Relaxed surfaces of Na2MoO4 (Fd-3m)

Miller indices refer to the conventional cell with roughly a = 9.0 Å. A slab's termination, or an adsorbate's site, needn't be the most stable one. Unless it was free, the lattice is the bulk crystal's, which may come from another functional.

A (100) slab (6 Mo, 12 Na and 24 O atoms), relaxed in r2SCAN:
42
Lattice="6.4114 0 0 0 6.4114 0 0 0 28.4206" pbc="T T F"
Na 4.809 2.316 7.477
O 0.221 3.382 7.462
O 2.984 3.382 7.462
Mo 1.603 3.288 8.516
O 1.603 1.721 9.413
O 1.603 4.722 9.602
O 4.809 1.705 9.705
Na 3.243 6.346 9.721
Na 6.374 6.346 9.721
O 4.809 4.591 9.87
Mo 4.809 3.115 10.816
O 3.357 3.093 11.835
O 6.26 3.093 11.835
Na 1.603 1.527 11.888
Na 1.603 4.73 11.944
O 3.363 6.348 12.066
O 6.254 6.348 12.066
Mo 4.809 6.332 13.093
O 4.809 1.358 14.129
O 4.809 4.871 14.099
Na 0 3.108 14.21
Na 3.206 3.108 14.21
O 1.603 1.358 14.291
O 1.603 4.871 14.322
Mo 1.603 6.332 15.327
O 0.157 6.348 16.354
O 3.049 6.348 16.354
Na 4.809 1.527 16.533
Na 4.809 4.73 16.476
O 0.151 3.093 16.586
O 3.055 3.093 16.586
Mo 1.603 3.115 17.605
O 1.603 4.591 18.551
O 1.603 1.705 18.716
Na 0.037 6.346 18.7
Na 3.169 6.346 18.7
O 4.809 4.722 18.819
O 4.809 1.721 19.008
Mo 4.809 3.288 19.905
Na 1.603 2.316 20.943
O 3.427 3.382 20.959
O 6.19 3.382 20.959

A (100) slab (6 Mo, 12 Na and 24 O atoms), relaxed in r2SCAN with the first 20 atoms held:
42
Lattice="6.4114 0 0 0 6.4114 0 0 0 28.3111" pbc="T T F"
O 3.361 3.206 11.834
O 6.257 3.206 11.834
Na 1.603 1.603 11.944
Na 1.603 4.809 11.944
O 3.361 0 12.053
O 6.257 0 12.053
Mo 4.809 0 13.077
O 4.809 1.448 14.101
O 4.809 4.963 14.101
Na 0 3.206 14.21
Na 3.206 3.206 14.21
O 1.603 1.448 14.32
O 1.603 4.963 14.32
Mo 1.603 0 15.344
O 0.155 0 16.368
O 3.051 0 16.368
Na 4.809 1.603 16.477
Na 4.809 4.809 16.477
O 0.155 3.206 16.587
O 3.051 3.206 16.587
O 0.159 3.206 7.387
O 3.047 3.206 7.387
Na 4.809 1.804 7.459
Na 4.809 4.607 7.459
Mo 1.603 3.206 8.415
O 1.603 1.729 9.406
O 1.603 4.683 9.406
Na 3.237 0 9.835
Na 6.38 0 9.835
O 4.809 1.766 9.759
O 4.809 4.646 9.759
Mo 4.809 3.206 10.83
Mo 1.603 3.206 17.633
O 1.603 1.74 18.597
O 1.603 4.671 18.597
O 4.809 1.687 18.825
O 4.809 4.724 18.825
Na 0.047 0 18.949
Na 3.159 0 18.949
Mo 4.809 3.206 19.812
O 3.415 3.206 20.851
O 6.202 3.206 20.851

A (210) slab (12 Mo, 24 Na and 48 O atoms), relaxed in r2SCAN with the first 36 atoms held:
84
Lattice="9.0671 0 0 -4.5335 10.1373 0 0 0 28.7185" pbc="T T F"
Mo 7.934 1.521 11.825
O 0.109 5.02 12.185
Na 4.534 0 12.332
O 6.91 0.147 12.283
Na -2.267 5.069 12.332
O -2.376 9.99 12.381
O 4.424 5.118 12.479
Mo -3.4 8.617 12.839
O -0.109 1.979 13.199
Na 2.267 2.027 13.346
Na 0 7.096 13.346
O -2.376 7.243 13.297
O 2.376 6.949 13.394
O 4.643 2.076 13.492
Mo 3.4 5.576 13.852
O 4.643 9.075 14.212
O 2.376 4.202 14.31
O 6.691 3.908 14.408
Na 0 4.055 14.359
Na 2.267 9.124 14.359
O -0.109 9.173 14.506
Mo 5.667 2.534 14.866
O 4.424 6.033 15.226
O 6.691 1.161 15.324
O 2.376 0.867 15.422
Na 0 1.014 15.373
Na -2.267 6.082 15.373
O 0.109 6.131 15.52
Mo -1.133 9.63 15.88
O 4.643 2.992 16.24
O -2.157 8.257 16.338
Na 2.267 3.041 16.387
O 2.157 7.963 16.436
Na 4.534 8.11 16.387
O -0.109 3.09 16.534
Mo 1.133 6.589 16.894
O 4.583 0.584 7.414
O 6.403 2.577 8.359
O -0.592 6.988 8.365
Na -0.488 2.154 8.539
Na -1.797 4.748 8.638
Mo 5.572 1.024 8.736
O 2.294 9.916 9.036
O -2.425 8.993 9.285
O 0.214 4.083 9.419
Na 4.427 9.255 9.43
Mo -1.402 7.619 9.749
O 4.525 1.189 10.194
O -2.46 6.239 10.244
Na 2.279 0.945 10.306
O 2.186 5.951 10.369
O -0.05 1.127 10.459
Na 4.397 6.19 10.548
Mo 1.171 4.578 10.818
O -0.245 8.081 11.042
Na 2.049 8.24 10.983
O 2.233 3.216 11.246
O 6.921 2.888 11.398
Na 4.598 3.055 11.435
O 4.589 8.217 11.482
O -0.059 10.045 17.228
Na 4.467 5.152 17.322
O 2.153 5.212 17.368
O 6.788 4.87 17.467
Na 2.372 10.088 17.46
O 0.3 0.216 17.735
Mo -1.225 3.496 17.88
Na 4.612 1.915 18.185
O 0.085 6.999 18.238
O 6.836 2.101 18.429
Na -2.224 7.214 18.505
O 4.546 7.154 18.483
O 2.435 2.133 18.566
Mo 1.471 0.672 19.01
O -0.313 3.955 19.271
Na 0.184 8.856 19.403
O -1.977 9.46 19.357
Na 1.823 4.309 19.559
O 2.423 9.033 19.577
Mo 3.542 7.618 19.915
Na 7.544 0.94 20.369
O 2.622 6.211 20.403
O 0.619 1.098 20.461
O 4.598 8.063 21.187

A (110) slab (8 Mo, 16 Na and 32 O atoms), relaxed in r2SCAN:
56
Lattice="6.4114 0 0 0 9.0671 0 0 0 27.6428" pbc="T T F"
Na 4.809 1.703 7.398
O 1.603 0.389 7.47
O 4.809 8.634 7.468
O 0.112 2.38 8.81
O 3.093 2.38 8.81
Mo 1.603 1.348 8.877
O 3.378 6.737 9.04
O 6.239 6.737 9.04
Mo 4.809 7.778 8.979
Na 0.011 4.57 9.307
Na 3.195 4.57 9.307
O 1.603 0.294 10.318
O 4.809 8.953 10.344
Na 1.603 6.956 10.455
Na 4.809 2.221 10.557
O 1.603 4.459 10.865
O 4.809 4.578 10.879
Na 3.21 0.015 12.111
Na 6.407 0.015 12.111
O 0.149 2.386 12.229
O 3.057 2.386 12.229
O 3.36 6.695 12.219
O 6.257 6.695 12.219
Mo 1.603 3.398 12.286
Mo 4.809 5.676 12.276
O 1.603 4.398 13.747
Na 4.809 2.274 13.839
O 4.809 4.695 13.753
Na 1.603 6.807 13.804
O 1.603 0.162 13.89
O 4.809 8.931 13.896
Mo 1.603 1.142 15.366
O 0.154 2.161 15.424
O 3.051 2.161 15.424
O 3.354 6.919 15.413
O 6.263 6.919 15.413
Mo 4.809 7.931 15.357
Na 0.004 4.548 15.532
Na 3.201 4.548 15.532
O 1.603 0.044 16.764
O 4.809 8.992 16.778
Na 1.603 6.755 17.086
Na 4.809 2.422 17.188
O 1.603 4.42 17.298
O 4.809 4.828 17.325
Na 3.216 0.036 18.335
Na 6.401 0.036 18.335
O 0.172 2.204 18.603
O 3.034 2.204 18.603
Mo 1.603 3.245 18.664
Mo 4.809 5.881 18.766
O 3.318 6.914 18.833
O 6.299 6.914 18.833
O 1.603 4.101 20.175
O 4.809 4.922 20.173
Na 1.603 6.236 20.245

A (310) slab (16 Mo, 32 Na and 64 O atoms), relaxed in r2SCAN with the first 46 atoms held:
112
Lattice="9.0671 0 0 0 14.3363 0 0 0 27.4457" pbc="T T F"
Na 2.267 0.717 11.572
Mo 1.133 4.301 11.572
Na 2.267 7.885 11.572
Mo 3.4 11.469 11.572
O 8.958 0.786 11.711
O 4.643 7.954 11.711
O 2.157 3.006 12.22
O 2.376 10.174 12.22
Na 4.534 2.867 12.289
Na 0 10.035 12.289
O 6.91 2.729 12.358
O 6.691 9.897 12.358
O 0.109 4.948 12.868
O 4.424 12.117 12.868
Mo 7.934 1.434 13.006
Na 6.8 5.018 13.006
Mo 5.667 8.602 13.006
Na 6.8 12.186 13.006
O 4.424 5.087 13.145
O 0.109 12.255 13.145
Na 4.534 0 13.723
O 6.91 0.138 13.654
Na 0 7.168 13.723
O 6.691 7.307 13.654
O 2.376 7.03 13.792
O 2.157 14.198 13.792
O 8.958 2.081 14.301
O 4.643 9.249 14.301
Na 2.267 2.15 14.44
Mo 3.4 5.735 14.44
Na 2.267 9.319 14.44
Mo 1.133 12.903 14.44
O 4.643 2.22 14.578
O 8.958 9.388 14.578
O 2.376 4.439 15.087
O 2.157 11.607 15.087
O 6.691 4.162 15.226
Na 0 4.301 15.156
O 6.91 11.331 15.226
Na 4.534 11.469 15.156
O 4.424 6.382 15.735
O 0.109 13.55 15.735
Mo 5.667 2.867 15.873
Na 6.8 6.451 15.873
Mo 7.934 10.035 15.873
Na 6.8 13.619 15.873
O 4.296 2.427 7.35
O 0.238 9.595 7.35
O 2.297 4.317 8.042
O 2.236 11.486 8.042
Na 0.086 4.376 8.068
Na 4.447 11.544 8.068
Mo 3.312 2.97 8.639
O 8.682 6.45 8.63
Mo 1.221 10.138 8.639
O 4.918 13.618 8.63
Na 1.859 6.539 8.722
Na 2.675 13.707 8.722
O 2.256 1.585 9.173
O 2.278 8.753 9.173
O 6.906 1.251 9.37
O 6.695 8.419 9.37
Na 0.035 1.553 9.653
Na 4.498 8.721 9.653
O 4.385 3.568 9.944
O 0.149 10.736 9.944
Mo 7.74 7.121 9.973
Mo 5.86 14.29 9.973
Na 6.707 3.444 10.206
Na 6.893 10.612 10.206
O 0.075 3.698 10.256
O 4.459 10.867 10.256
O 6.735 5.8 10.62
O 6.866 12.969 10.62
O 2.122 5.61 10.879
O 2.411 12.778 10.879
Na 4.448 5.689 11.033
Na 0.086 12.857 11.033
O 4.753 0.587 11.198
O 8.847 7.755 11.198
O 0.242 6.57 15.961
O 4.291 13.738 15.961
O 6.674 1.552 16.506
O 6.927 8.72 16.506
O 2.176 1.38 16.601
Na 8.972 1.524 16.62
O 2.358 8.548 16.601
Na 4.628 8.692 16.62
O 4.606 3.49 17.11
O 8.994 10.658 17.11
Mo 3.173 0.024 17.232
Mo 1.36 7.192 17.232
O 9.013 3.706 17.359
O 4.587 10.874 17.359
Na 2.256 3.625 17.456
Na 2.277 10.793 17.456
O 2.441 5.924 17.824
O 2.093 13.092 17.824
Na 4.651 5.469 18.126
Na 8.95 12.637 18.126
O 6.896 5.755 18.162
O 6.705 12.923 18.162
O 4.069 0.656 18.563
O 0.464 7.824 18.563
Mo 7.955 4.355 18.688
Mo 5.646 11.523 18.688
Na 6.203 0.91 18.9
Na 7.398 8.078 18.9
O 6.957 3.021 19.232
O 6.644 10.189 19.232
O 8.958 4.865 19.974
O 4.643 12.033 19.974
